Relaxed point defects in BeGaPTe (R3m)

Each is one defect in a periodic cell, named by the atoms that it adds and removes. Nearby atoms may have rearranged, and its site needn't be the most stable one. Unless it was free, the lattice is the bulk crystal's, which may come from another functional.

One interstitial P atom (Be12Ga12P13Te12, charge -3), loosely relaxed in r2SCAN+rVV10:
49
Lattice="-7.822 2.258 -6.3969 -1.9555 -7.9031 -6.3969 -9.7776 1.129 6.3969" pbc="T T T"
P -9.722 -5.604 -10.627
Ga -9.777 -3.362 -9.895
Te -3.881 -6.948 -7.323
Te -13.737 -3.38 -7.23
Te -5.882 -3.446 -7.168
Te -9.797 -3.342 -7.226
Te -7.342 -0.074 -6.838
Be -9.717 -0.992 -6.574
Be -3.928 -4.675 -6.432
Be -15.668 -4.541 -6.383
Be -11.737 -4.497 -6.413
Be -7.87 -4.503 -6.333
Be -14.018 -1.2 -6.204
Be -5.512 -1.257 -6.117
P -9.739 -1.093 -4.372
P -3.909 -4.559 -4.299
P -11.741 -4.491 -4.291
P -15.667 -4.519 -4.236
P -7.842 -4.498 -4.213
P -11.762 2.284 -4.213
P -13.823 -1.169 -4.122
P -5.644 -1.241 -4.018
Ga -13.681 -5.713 -3.656
Ga -9.802 -5.639 -3.555
Ga -11.728 -2.208 -3.626
Ga -7.769 -2.197 -3.553
Ga -13.774 1.148 -3.592
Ga -9.734 1.161 -3.647
Ga -5.86 -5.622 -3.523
Ga -3.594 -2.294 -3.499
Ga -5.842 1.07 -3.523
Ga -15.752 -2.274 -3.437
P -1.911 -2.209 -2.011
Te -11.806 -2.296 -0.953
Te -9.683 1.188 -1.01
Te -9.782 -5.625 -0.883
Te -7.96 -2.238 -0.863
Te -13.639 1.13 -0.949
Te -5.862 1.149 -0.822
Te -4.307 -2.327 -0.45
Be -11.64 0.065 -0.375
Be -9.871 -3.385 -0.002
Be -7.832 0.017 0.021
Be -3.959 -0.045 0.068
Be -17.498 3.338 0.061
P -11.704 0.116 1.653
P -9.81 -3.375 2.12
P -7.924 0.006 2.146
Ga -9.996 -1.086 2.833

One interstitial P atom (Be12Ga12P13Te12, charge +2, atomic moments summing to 0.5 μB), relaxed in r2SCAN+rVV10:
49
Lattice="-7.822 2.258 -6.3969 -1.9555 -7.9031 -6.3969 -9.7776 1.129 6.3969" pbc="T T T"
Be -9.771 -5.644 -12.785
P -9.783 -5.647 -10.653
Ga -9.766 -3.389 -9.869
Te -3.896 -6.768 -7.251
Te -5.868 -3.39 -7.34
Te -7.806 0.005 -7.251
Te -13.693 -3.441 -7.23
Te -9.775 -3.381 -7.233
Be -15.658 -4.56 -6.379
Be -11.71 -4.525 -6.372
Be -7.783 -4.496 -6.444
Be -9.766 -1.114 -6.431
P -7.769 -4.486 -4.295
P -3.952 -4.471 -4.295
P -13.746 -1.164 -4.311
P -5.842 -1.189 -4.292
P -9.929 -1.068 -4.307
P -11.755 2.093 -4.307
P -15.639 -4.565 -4.25
P -11.703 -4.482 -4.242
Ga -15.696 -2.291 -3.588
Ga -5.875 -5.964 -3.458
Ga -13.642 -5.579 -3.499
P -5.89 -3.4 -3.493
Ga -11.816 -2.253 -3.519
Ga -8.102 -2.108 -3.453
Ga -3.624 -2.099 -3.512
Ga -13.723 1.051 -3.516
Ga -9.746 1.146 -3.51
Ga -5.865 1.142 -3.472
Ga -9.794 -5.657 -3.449
Te -3.894 -2.25 -0.89
Te -11.748 -2.24 -0.869
Te -13.679 1.107 -0.866
Te -9.753 1.141 -0.882
Te -9.767 -5.64 -0.823
Te -7.867 -2.237 -0.83
Te -5.857 1.124 -0.836
Be -5.879 -3.397 -0.065
Be -13.715 -3.364 -0.047
Be -9.822 -3.378 0.017
Be -15.635 -0.038 -0.045
Be -11.696 0.02 -0.029
Be -7.816 0.022 0.026
Be -3.89 -0.001 -0.034
P -9.814 -3.364 2.146
P -11.555 0.098 2.099
P -7.773 0.005 2.155
Ga -9.692 -1.128 2.897

One interstitial P atom (Be12Ga12P13Te12, charge -2, atomic moments summing to 0.5 μB), loosely relaxed in r2SCAN+rVV10:
49
Lattice="-7.822 2.258 -6.3969 -1.9555 -7.9031 -6.3969 -9.7776 1.129 6.3969" pbc="T T T"
P -9.72 -5.642 -10.658
Ga -9.781 -3.395 -9.918
Te -3.879 -6.924 -7.328
Te -13.713 -3.376 -7.24
Te -9.789 -3.372 -7.243
Te -5.87 -3.442 -7.193
Te -7.411 -0.061 -7.058
Be -9.655 -1.057 -6.565
Be -3.908 -4.661 -6.475
Be -15.651 -4.532 -6.382
Be -11.728 -4.502 -6.406
Be -7.853 -4.504 -6.345
Be -14.002 -1.223 -6.245
P -9.719 -1.107 -4.36
P -3.907 -4.595 -4.346
P -11.734 -4.5 -4.285
P -15.658 -4.517 -4.24
P -7.837 -4.503 -4.221
P -11.752 2.311 -4.172
P -13.798 -1.156 -4.144
P -5.721 -1.219 -4.09
Ga -3.676 -2.326 -3.695
Ga -13.683 -5.697 -3.632
Ga -11.717 -2.22 -3.631
Ga -13.752 1.154 -3.557
Ga -9.736 1.152 -3.636
Ga -9.791 -5.643 -3.545
Ga -5.863 -5.606 -3.512
Ga -15.734 -2.271 -3.452
Ga -7.79 -2.225 -3.532
Ga -5.833 1.078 -3.519
P -2.287 -2.214 -1.954
Te -11.775 -2.285 -0.953
Te -9.665 1.184 -0.998
Te -9.763 -5.615 -0.867
Te -7.933 -2.235 -0.853
Te -13.609 1.125 -0.902
Te -5.851 1.151 -0.829
Te -4.259 -2.259 -0.294
Be -11.593 0.048 -0.304
Be -9.853 -3.367 0.027
Be -7.811 0.017 0.035
Be -17.504 3.345 0.019
Be -3.944 0.045 0.115
Be -15.366 -0.098 0.194
P -11.663 0.09 1.744
P -9.818 -3.369 2.159
P -7.901 0 2.162
Ga -9.958 -1.105 2.964

One interstitial Te atom (Be12Ga12P12Te13, charge -2), loosely relaxed in r2SCAN+rVV10:
49
Lattice="-7.822 2.258 -6.3969 -1.9555 -7.9031 -6.3969 -9.7776 1.129 6.3969" pbc="T T T"
P -9.82 -5.588 -10.682
Ga -9.617 -3.309 -10.049
Te -9.793 -3.316 -7.362
Te -3.93 -6.724 -7.282
Te -5.881 -3.364 -7.281
Te -7.804 0.049 -7.307
Te -13.778 -3.385 -6.573
Be -7.897 -4.472 -6.505
Be -9.751 -1.07 -6.437
Be -15.791 -4.556 -6.253
Be -11.687 -4.465 -6.276
Be -13.661 -1.034 -6.271
P -3.439 -4.205 -4.611
P -8.007 -4.472 -4.438
P -17.452 -1.077 -4.294
P -9.719 -1.059 -4.302
P -5.869 -1.131 -4.281
P -11.733 -4.453 -4.156
P -13.67 -1.08 -4.153
P -15.771 -4.548 -4.14
Ga -3.794 -2.099 -3.652
Ga -7.812 -2.313 -3.615
Ga -11.645 -2.16 -3.6
Ga -9.851 1.216 -3.622
Ga -9.828 -5.612 -3.544
Ga -13.708 -5.531 -3.536
Ga -15.587 -2.267 -3.536
Ga -5.982 1.105 -3.505
Ga -13.712 1.154 -3.541
Ga -7.116 -6.33 -3.089
Te -4.925 -5.027 -2.831
Te -11.619 -2.153 -0.965
Te -3.89 -2.231 -0.959
Te -7.773 -2.252 -0.921
Te -5.931 1.134 -0.882
Te -9.786 1.239 -0.919
Te -9.801 -5.61 -0.846
Te -13.705 1.158 -0.837
Be -13.604 -3.29 -0.232
Be -3.937 -0.009 -0.11
Be -11.755 -6.722 -0.011
Be -9.717 -3.346 -0.023
Be -15.643 0.016 -0.006
Be -7.877 0.015 -0.016
Be -11.703 0.094 -0.022
P -3.983 -0.113 1.955
P -7.852 0.027 2.111
P -11.646 0.163 2.101
Ga -9.763 -1.082 2.819

One interstitial Te atom (Be12Ga12P12Te13, charge -1, atomic moments summing to 0.5 μB), loosely relaxed in r2SCAN+rVV10:
49
Lattice="-7.822 2.258 -6.3969 -1.9555 -7.9031 -6.3969 -9.7776 1.129 6.3969" pbc="T T T"
P -9.822 -5.577 -10.671
Ga -9.571 -3.311 -10.022
Te -3.95 -6.726 -7.258
Te -5.883 -3.378 -7.256
Te -9.774 -3.322 -7.322
Te -7.812 0.049 -7.302
Te -13.858 -3.438 -6.788
Be -1.995 -7.858 -6.402
Be -7.878 -4.493 -6.441
Be -9.746 -1.066 -6.426
Be -5.884 -1.119 -6.399
Be -11.736 -4.453 -6.329
Be -13.675 -1.092 -6.33
Be -15.837 -4.583 -6.239
P -3.282 -4.11 -4.665
P -8.081 -4.473 -4.357
P -11.866 2.074 -4.359
P -17.418 -1.073 -4.288
P -5.867 -1.135 -4.271
P -9.7 -1.041 -4.297
P -11.793 -4.423 -4.208
P -13.675 -1.161 -4.21
P -15.788 -4.556 -4.137
Ga -7.804 -2.286 -3.563
Ga -11.624 -2.152 -3.613
Ga -3.78 -2.054 -3.628
Ga -9.832 1.225 -3.565
Ga -9.931 -5.61 -3.54
Ga -13.73 -5.519 -3.518
Ga -15.59 -2.293 -3.516
Ga -13.777 1.045 -3.54
Ga -5.994 1.1 -3.489
Ga -6.937 -6.221 -3.239
Te -4.773 -4.976 -2.957
Te -11.61 -2.146 -0.989
Te -9.826 -5.613 -0.854
Te -7.776 -2.24 -0.899
Te -3.892 -2.222 -0.928
Te -13.724 1.138 -0.853
Te -5.925 1.137 -0.856
Te -9.781 1.229 -0.898
Be -13.591 -3.286 -0.244
Be -9.718 -3.347 -0.02
Be -7.866 0.021 0.003
Be -3.955 0.005 -0.045
Be -11.709 0.096 -0.021
P -7.847 0.032 2.133
P -11.63 0.192 2.107
Ga -9.764 -1.079 2.833

One interstitial Ga atom (Be12Ga13P12Te12, charge +3), loosely relaxed in r2SCAN+rVV10:
49
Lattice="-7.822 2.258 -6.3969 -1.9555 -7.9031 -6.3969 -9.7776 1.129 6.3969" pbc="T T T"
P -9.807 -5.678 -10.676
Ga -9.647 -3.481 -9.873
Te -5.867 -3.407 -7.433
Te -3.91 -6.802 -7.267
Te -7.827 -0.007 -7.266
Te -13.688 -3.412 -7.212
Te -9.795 -3.392 -7.25
Be -15.651 -4.565 -6.418
Be -11.726 -4.557 -6.395
Be -7.854 -4.55 -6.422
Be -9.757 -1.136 -6.393
Ga -5.862 -3.407 -4.867
P -15.628 -4.567 -4.283
P -11.737 -4.518 -4.266
P -13.663 -1.135 -4.283
P -9.83 -1.128 -4.263
P -11.744 2.185 -4.262
P -3.897 -4.551 -4.207
P -7.825 -4.537 -4.218
P -5.876 -1.128 -4.211
Ga -15.637 -2.272 -3.849
Ga -13.664 -5.655 -3.52
Ga -9.909 -5.738 -3.472
Ga -11.747 -2.287 -3.518
Ga -13.703 1.099 -3.52
Ga -9.791 1.104 -3.498
Ga -5.871 1.26 -3.475
Ga -5.862 -5.82 -3.404
Ga -7.958 -2.196 -3.406
Ga -3.776 -2.196 -3.409
Te -9.768 -5.659 -0.859
Te -11.744 -2.256 -0.871
Te -13.682 1.097 -0.873
Te -9.773 1.109 -0.868
Te -5.862 1.093 -0.85
Te -7.83 -2.271 -0.816
Te -3.9 -2.27 -0.824
Be -13.647 -3.431 -0.023
Be -9.811 -3.395 -0.024
Be -5.855 -3.397 -0.02
Be -15.647 0.033 -0.023
Be -11.723 -0.008 -0.009
Be -7.834 -0.001 0.007
Be -3.894 -0.008 0.006
P -9.796 -3.372 2.111
P -11.688 0.009 2.123
P -7.808 -0.028 2.137
Ga -9.758 -1.128 2.878
Be -9.769 1.119 6.378

One interstitial Ga atom (Be12Ga13P12Te12, charge +1), relaxed in r2SCAN+rVV10:
49
Lattice="-7.822 2.258 -6.3969 -1.9555 -7.9031 -6.3969 -9.7776 1.129 6.3969" pbc="T T T"
P -9.781 -5.646 -10.68
Ga -9.76 -3.399 -9.943
Te -3.903 -6.768 -7.29
Te -9.779 -3.389 -7.283
Te -5.876 -3.396 -7.276
Te -7.811 0.002 -7.289
Te -13.691 -3.478 -7.232
Be -15.683 -4.542 -6.382
Be -11.695 -4.529 -6.381
Be -7.83 -4.523 -6.421
Be -9.742 -1.143 -6.423
Be -13.7 -1.137 -6.342
P -15.651 -4.524 -4.258
P -11.73 -4.507 -4.253
P -7.865 -4.544 -4.287
P -3.877 -4.531 -4.293
P -17.604 -1.135 -4.254
P -9.858 -1.101 -4.297
P -5.861 -1.096 -4.292
P -11.749 2.172 -4.296
P -13.717 -1.151 -4.226
Ga -3.765 -2.177 -3.673
Ga -5.868 -5.774 -3.635
Ga -7.936 -2.198 -3.638
Ga -9.754 1.143 -3.56
Ga -5.871 1.148 -3.551
Ga -9.8 -5.663 -3.534
Ga -13.681 -5.606 -3.546
Ga -15.666 -2.276 -3.535
Ga -11.759 -2.27 -3.532
Ga -13.707 1.102 -3.531
Ga -5.857 -3.379 -2.552
Te -9.782 -5.647 -0.876
Te -11.732 -2.246 -0.879
Te -3.842 -2.221 -0.879
Te -13.678 1.123 -0.876
Te -9.754 1.141 -0.914
Te -5.867 1.125 -0.888
Te -7.903 -2.219 -0.836
Be -13.686 -3.381 -0.035
Be -9.82 -3.408 0.019
Be -15.638 -0.005 -0.034
Be -11.694 0.022 -0.044
Be -7.813 0.036 0.014
Be -3.904 0.035 -0.025
P -7.807 -0.009 2.142
P -11.62 0.062 2.084
Ga -9.736 -1.144 2.851
Be -9.778 1.129 6.378

One interstitial Ga atom (Be12Ga13P12Te12, charge +2, atomic moments summing to 0.7 μB), loosely relaxed in r2SCAN+rVV10:
49
Lattice="-7.822 2.258 -6.3969 -1.9555 -7.9031 -6.3969 -9.7776 1.129 6.3969" pbc="T T T"
P -9.77 -5.641 -10.676
Ga -9.745 -3.399 -9.923
Te -3.905 -6.775 -7.281
Te -13.68 -3.473 -7.267
Te -9.76 -3.394 -7.27
Te -5.858 -3.383 -7.29
Te -7.819 0.004 -7.281
Be -15.689 -4.538 -6.39
Be -11.672 -4.531 -6.385
Be -7.787 -4.495 -6.408
Be -9.747 -1.152 -6.434
Be -13.699 -1.138 -6.351
P -15.644 -4.526 -4.264
P -11.722 -4.512 -4.259
P -7.832 -4.524 -4.258
P -3.895 -4.537 -4.271
P -9.884 -1.085 -4.306
P -5.873 -1.11 -4.271
P -11.744 2.141 -4.306
P -13.718 -1.151 -4.239
Ga -5.859 -5.813 -3.656
Ga -7.962 -2.171 -3.659
Ga -3.775 -2.185 -3.681
Ga -9.794 -5.658 -3.512
Ga -13.679 -5.61 -3.538
Ga -15.671 -2.276 -3.55
Ga -11.772 -2.278 -3.526
Ga -13.719 1.097 -3.527
Ga -9.739 1.147 -3.541
Ga -5.862 1.159 -3.529
Ga -5.881 -3.396 -2.555
Te -9.782 -5.648 -0.873
Te -11.737 -2.25 -0.873
Te -7.889 -2.21 -0.872
Te -3.864 -2.232 -0.904
Te -13.684 1.122 -0.873
Te -9.765 1.133 -0.903
Te -5.862 1.149 -0.874
Be -13.695 -3.382 -0.028
Be -9.818 -3.415 0.006
Be -15.642 -0.01 -0.028
Be -11.711 0.013 -0.04
Be -3.915 0.037 -0.036
Be -7.8 0.058 0.012
P -9.782 -3.385 2.133
P -7.807 0.002 2.138
P -11.633 0.055 2.09
Ga -9.738 -1.141 2.858
Be -9.778 1.128 6.382

P in place of one Be atom (Be11Ga12P13Te12, charge +3), loosely relaxed in r2SCAN+rVV10:
48
Lattice="-7.822 2.258 -6.3969 -1.9555 -7.9031 -6.3969 -9.7776 1.129 6.3969" pbc="T T T"
P -9.777 -5.645 -10.604
Ga -9.793 -3.292 -9.915
Te -4.003 -6.68 -7.265
Te -13.717 -3.371 -7.26
Te -9.781 -3.395 -7.268
Te -5.898 -3.401 -7.259
Te -7.784 -0.126 -7.271
Be -11.753 -4.507 -6.401
Be -7.842 -4.526 -6.369
Be -13.688 -1.126 -6.37
Be -15.598 -4.573 -6.335
Be -9.826 -1.143 -6.349
P -11.736 -4.495 -4.262
P -15.635 -4.506 -4.214
P -7.824 -4.519 -4.235
P -3.939 -4.498 -4.209
P -9.78 -1.158 -4.234
P -5.868 -1.161 -4.208
P -17.589 -1.126 -4.215
P -13.687 -1.126 -4.241
P -11.754 2.267 -4.233
Ga -9.795 -5.653 -3.656
Ga -13.657 -5.655 -3.638
Ga -5.882 -5.651 -3.51
Ga -7.835 -2.273 -3.509
Ga -3.904 -2.251 -3.491
Ga -15.621 -2.242 -3.528
Ga -11.746 -2.25 -3.525
Ga -13.686 1.116 -3.525
Ga -9.867 1.073 -3.526
Ga -5.79 1.069 -3.518
Te -9.711 -5.607 -0.86
Te -7.824 -2.286 -0.862
Te -11.728 -2.234 -0.862
Te -13.667 1.124 -0.863
Te -9.748 1.146 -0.886
Te -5.878 1.132 -0.873
Te -3.905 -2.253 -0.847
Be -11.701 0.02 0.004
Be -7.824 -0.019 -0.002
Be -3.951 -0.034 0.05
P -0.018 -0.011 -0.001
Be -13.653 -3.277 0.082
Be -9.805 -3.317 0.06
Be -15.532 -0.02 0.083
P -11.744 -0.005 2.147
P -7.803 -0.01 2.137
Ga -9.77 -1.095 2.755

P in place of one Be atom (Be11Ga12P13Te12, charge +2, atomic moments summing to 0.6 μB), loosely relaxed in r2SCAN+rVV10:
48
Lattice="-7.822 2.258 -6.3969 -1.9555 -7.9031 -6.3969 -9.7776 1.129 6.3969" pbc="T T T"
P -9.781 -5.642 -12.786
P -9.811 -5.667 -10.558
Ga -9.788 -3.319 -9.922
Te -4.065 -6.71 -7.27
Te -13.664 -3.376 -7.259
Te -9.775 -3.409 -7.268
Te -5.857 -3.379 -7.266
Te -7.843 -0.157 -7.266
Be -15.565 -4.542 -6.359
Be -11.734 -4.522 -6.384
Be -7.804 -4.503 -6.391
Be -13.691 -1.127 -6.373
Be -9.85 -1.167 -6.35
P -7.808 -4.512 -4.259
P -15.639 -4.509 -4.233
P -11.729 -4.51 -4.244
P -3.93 -4.508 -4.223
P -9.79 -1.163 -4.233
P -5.871 -1.151 -4.224
P -17.592 -1.125 -4.232
P -13.688 -1.128 -4.241
P -11.764 2.259 -4.232
Ga -13.669 -5.656 -3.605
Ga -9.765 -5.638 -3.611
Ga -5.875 -5.651 -3.515
Ga -11.749 -2.26 -3.516
Ga -7.83 -2.269 -3.515
Ga -3.912 -2.257 -3.504
Ga -15.628 -2.246 -3.532
Ga -13.699 1.116 -3.517
Ga -9.872 1.069 -3.51
Ga -5.809 1.082 -3.525
Te -9.561 -5.521 -0.925
Te -11.726 -2.256 -0.855
Te -3.922 -2.26 -0.851
Te -7.804 -2.239 -0.862
Te -13.683 1.135 -0.854
Te -9.777 1.132 -0.861
Te -5.889 1.147 -0.871
Be -9.762 -3.305 0.038
Be -11.73 0.002 0.013
Be -7.831 0.006 0.013
Be -3.985 -0.039 0.049
Be -13.661 -3.32 0.06
Be -15.573 -0.007 0.06
P -11.749 -0.008 2.15
P -7.815 0.001 2.152
Ga -9.777 -1.103 2.794

P in place of one Ga atom (Be12Ga11P13Te12, charge +2), loosely relaxed in r2SCAN+rVV10:
48
Lattice="-7.822 2.258 -6.3969 -1.9555 -7.9031 -6.3969 -9.7776 1.129 6.3969" pbc="T T T"
P -9.735 -5.626 -10.692
Ga -9.787 -3.377 -9.942
Te -3.923 -6.769 -7.271
Te -9.768 -3.378 -7.273
Te -7.817 -0.02 -7.272
Te -13.647 -3.397 -7.209
Te -5.898 -3.409 -7.228
Be -15.58 -4.551 -6.406
Be -11.655 -4.555 -6.399
Be -7.869 -4.544 -6.375
Be -3.937 -4.523 -6.378
Be -5.881 -1.154 -6.376
Be -13.676 -1.127 -6.367
Be -9.778 -1.13 -6.393
P -15.636 -4.52 -4.268
P -9.775 -1.116 -4.254
P -11.717 2.244 -4.253
P -11.638 -4.564 -4.22
P -7.91 -4.573 -4.187
P -3.947 -4.523 -4.242
P -5.889 -1.164 -4.241
P -13.707 -1.146 -4.23
Ga -9.733 1.149 -3.563
Ga -13.692 -5.695 -3.513
Ga -5.847 -5.707 -3.47
P -9.773 -5.646 -3.492
Ga -15.663 -2.275 -3.503
Ga -3.932 -2.275 -3.507
Ga -11.702 -2.209 -3.475
Ga -7.862 -2.22 -3.469
Ga -13.627 1.121 -3.477
Ga -5.859 1.108 -3.539
Te -9.761 -5.641 -0.9
Te -9.78 1.123 -0.893
Te -5.851 1.13 -0.873
Te -11.755 -2.256 -0.839
Te -3.911 -2.262 -0.85
Te -7.805 -2.223 -0.811
Te -13.697 1.106 -0.841
Be -9.773 -3.32 -0.012
Be -11.722 0.005 0.005
Be -3.911 -0.007 0.005
Be -0.039 -0.027 -0.038
Be -7.812 0.083 0
P -9.771 -3.385 2.127
P -11.757 -0.018 2.137
P -7.813 0.1 2.179
Ga -9.82 -1.113 2.884

P in place of one Ga atom (Be12Ga11P13Te12, charge +1, atomic moments summing to 0.6 μB), loosely relaxed in r2SCAN+rVV10:
48
Lattice="-7.822 2.258 -6.3969 -1.9555 -7.9031 -6.3969 -9.7776 1.129 6.3969" pbc="T T T"
P -9.761 -5.643 -10.614
Ga -9.784 -3.37 -9.934
Te -9.775 -3.375 -7.275
Te -5.87 -3.392 -7.251
Te -3.896 -6.783 -7.249
Te -13.69 -3.388 -7.247
Te -7.821 0.014 -7.248
Be -11.701 -4.536 -6.445
Be -7.838 -4.529 -6.444
Be -3.926 -4.527 -6.383
Be -13.683 -1.129 -6.376
Be -9.776 -1.126 -6.394
Be -5.881 -1.141 -6.383
Be -15.606 -4.534 -6.345
Be -7.838 2.246 -6.338
P -11.644 -4.561 -4.295
P -7.897 -4.566 -4.298
P -9.778 -1.12 -4.256
P -11.723 2.246 -4.257
P -15.595 -4.535 -4.219
P -3.945 -4.52 -4.248
P -5.885 -1.162 -4.248
P -17.588 -1.087 -4.22
P -13.699 -1.141 -4.236
P -9.762 -5.64 -3.572
Ga -13.644 -5.69 -3.495
Ga -5.88 -5.683 -3.512
Ga -15.653 -2.269 -3.515
Ga -7.859 -2.259 -3.512
Ga -3.925 -2.27 -3.514
Ga -11.701 -2.242 -3.496
Ga -13.655 1.138 -3.495
Ga -9.761 1.135 -3.52
Ga -5.846 1.108 -3.529
Te -3.913 -2.264 -0.855
Te -9.801 1.111 -0.875
Te -5.853 1.118 -0.873
Te -11.74 -2.274 -0.842
Te -7.822 -2.264 -0.85
Te -13.705 1.127 -0.841
Te -9.772 -5.646 -0.659
Be -11.744 -0.009 0.008
Be -7.821 0.031 -0.045
Be -3.904 -0.006 0.002
Be -9.773 -3.351 0.052
P -11.749 -0.016 2.142
P -7.811 0.093 2.104
Ga -9.788 -1.078 2.902

Te in place of one Be atom (Be11Ga12P12Te13, charge +4), relaxed in r2SCAN+rVV10:
48
Lattice="-7.822 2.258 -6.3969 -1.9555 -7.9031 -6.3969 -9.7776 1.129 6.3969" pbc="T T T"
P -9.802 -5.658 -10.429
Ga -9.801 -3.281 -9.901
Te -4.309 -6.401 -7.347
Te -9.837 -3.45 -7.264
Te -5.96 -3.43 -7.324
Te -13.697 -3.331 -7.263
Te -7.691 -0.522 -7.346
Be -15.574 -4.57 -6.366
Be -7.889 -4.55 -6.372
Be -11.791 -4.539 -6.378
Be -13.636 -1.096 -6.361
Be -9.808 -1.219 -6.326
P -15.663 -4.506 -4.263
P -7.811 -4.51 -4.254
P -17.604 -1.15 -4.263
P -11.741 -4.492 -4.245
P -3.943 -4.47 -4.172
P -9.771 -1.163 -4.218
P -5.844 -1.179 -4.17
P -13.674 -1.12 -4.241
P -11.761 2.283 -4.216
Ga -9.783 -5.651 -3.702
Ga -13.685 -5.624 -3.663
Ga -15.623 -2.243 -3.623
Ga -5.883 -5.639 -3.507
Ga -7.827 -2.275 -3.506
Ga -11.742 -2.247 -3.53
Ga -13.682 1.115 -3.526
Ga -9.907 1.057 -3.486
Ga -5.785 1.058 -3.509
Ga -3.881 -2.241 -3.429
Te -9.502 -5.489 -0.985
Te -7.78 -2.288 -0.865
Te -11.709 -2.208 -0.871
Te -13.624 1.126 -0.867
Te -9.769 1.132 -0.852
Te -5.946 1.118 -0.87
Te -3.829 -2.211 -0.807
Be -9.79 -3.299 0.029
Be -7.865 -0.036 0.018
Be -13.612 -3.164 0.147
Be -11.689 0.02 0.059
Be -4.005 0.016 0.073
Be -15.407 -0.037 0.15
P -7.802 -0.021 2.15
P -11.732 0.001 2.209
Ga -9.757 -1.137 2.734
Te -9.869 1.084 6.268

Te in place of one Be atom (Be11Ga12P12Te13, charge +2), loosely relaxed in r2SCAN+rVV10:
48
Lattice="-7.822 2.258 -6.3969 -1.9555 -7.9031 -6.3969 -9.7776 1.129 6.3969" pbc="T T T"
P -9.821 -5.667 -10.281
Ga -9.787 -3.296 -9.869
Te -4.292 -6.613 -7.371
Te -7.874 -0.405 -7.371
Te -13.604 -3.379 -7.26
Te -5.805 -3.352 -7.281
Te -9.776 -3.413 -7.226
Be -15.528 -4.527 -6.392
Be -11.726 -4.549 -6.363
Be -7.754 -4.476 -6.423
Be -13.686 -1.126 -6.38
Be -9.887 -1.186 -6.311
P -15.666 -4.5 -4.275
P -7.78 -4.496 -4.304
P -17.597 -1.155 -4.276
P -13.686 -1.128 -4.25
P -11.735 -4.517 -4.232
P -3.924 -4.516 -4.223
P -9.794 -1.155 -4.204
P -5.876 -1.139 -4.224
P -11.763 2.252 -4.204
Ga -9.738 -5.625 -3.668
Ga -13.701 -5.651 -3.648
Ga -15.624 -2.245 -3.552
Ga -5.871 -5.649 -3.515
Ga -11.755 -2.264 -3.514
Ga -7.826 -2.266 -3.514
Ga -3.928 -2.265 -3.499
Ga -13.706 1.112 -3.515
Ga -5.796 1.077 -3.474
Ga -9.893 1.06 -3.438
Te -9.324 -5.384 -1.067
Te -11.724 -2.271 -0.859
Te -7.776 -2.187 -0.861
Te -13.699 1.146 -0.858
Te -3.924 -2.262 -0.844
Te -9.824 1.105 -0.804
Te -5.892 1.145 -0.83
Te -11.7 -6.753 -0.052
Be -9.731 -3.281 0.004
Be -11.777 -0.022 0.035
Be -7.851 0.025 0.033
Be -13.655 -3.319 0.06
Be -4.018 -0.063 0.085
Be -15.572 -0.004 0.06
P -11.769 -0.02 2.162
P -7.825 -0.002 2.164
Ga -9.79 -1.136 2.748

Te in place of one Be atom (Be11Ga12P12Te13, charge +3, atomic moments summing to 0.6 μB), loosely relaxed in r2SCAN+rVV10:
48
Lattice="-7.822 2.258 -6.3969 -1.9555 -7.9031 -6.3969 -9.7776 1.129 6.3969" pbc="T T T"
P -9.818 -5.665 -10.37
Ga -9.794 -3.289 -9.883
Te -4.284 -6.551 -7.348
Te -13.639 -3.361 -7.263
Te -5.862 -3.379 -7.295
Te -7.812 -0.419 -7.346
Te -9.797 -3.429 -7.242
Be -15.539 -4.549 -6.374
Be -11.748 -4.545 -6.366
Be -7.803 -4.503 -6.402
Be -13.665 -1.116 -6.373
Be -9.862 -1.197 -6.318
P -15.665 -4.501 -4.262
P -7.79 -4.501 -4.282
P -17.599 -1.153 -4.263
P -11.737 -4.509 -4.233
P -3.932 -4.501 -4.207
P -9.787 -1.158 -4.209
P -5.867 -1.154 -4.206
P -13.678 -1.124 -4.248
P -11.765 2.263 -4.21
Ga -13.695 -5.643 -3.652
Ga -9.755 -5.633 -3.68
Ga -15.619 -2.241 -3.573
Ga -5.874 -5.647 -3.513
Ga -11.75 -2.258 -3.518
Ga -7.829 -2.269 -3.512
Ga -3.913 -2.257 -3.478
Ga -13.698 1.112 -3.518
Ga -9.904 1.058 -3.455
Ga -5.793 1.068 -3.492
Te -9.375 -5.418 -1.031
Te -11.719 -2.251 -0.863
Te -7.775 -2.229 -0.865
Te -13.673 1.137 -0.862
Te -3.89 -2.245 -0.836
Te -9.802 1.114 -0.821
Te -5.916 1.137 -0.847
Be -9.753 -3.284 0.021
Be -11.745 -0.008 0.042
Be -7.855 0 0.03
Be -13.643 -3.265 0.09
Be -15.516 -0.016 0.091
Be -4.018 -0.039 0.08
P -11.755 -0.012 2.179
P -7.817 -0.008 2.162
Ga -9.78 -1.133 2.744
Te -9.786 1.134 6.297
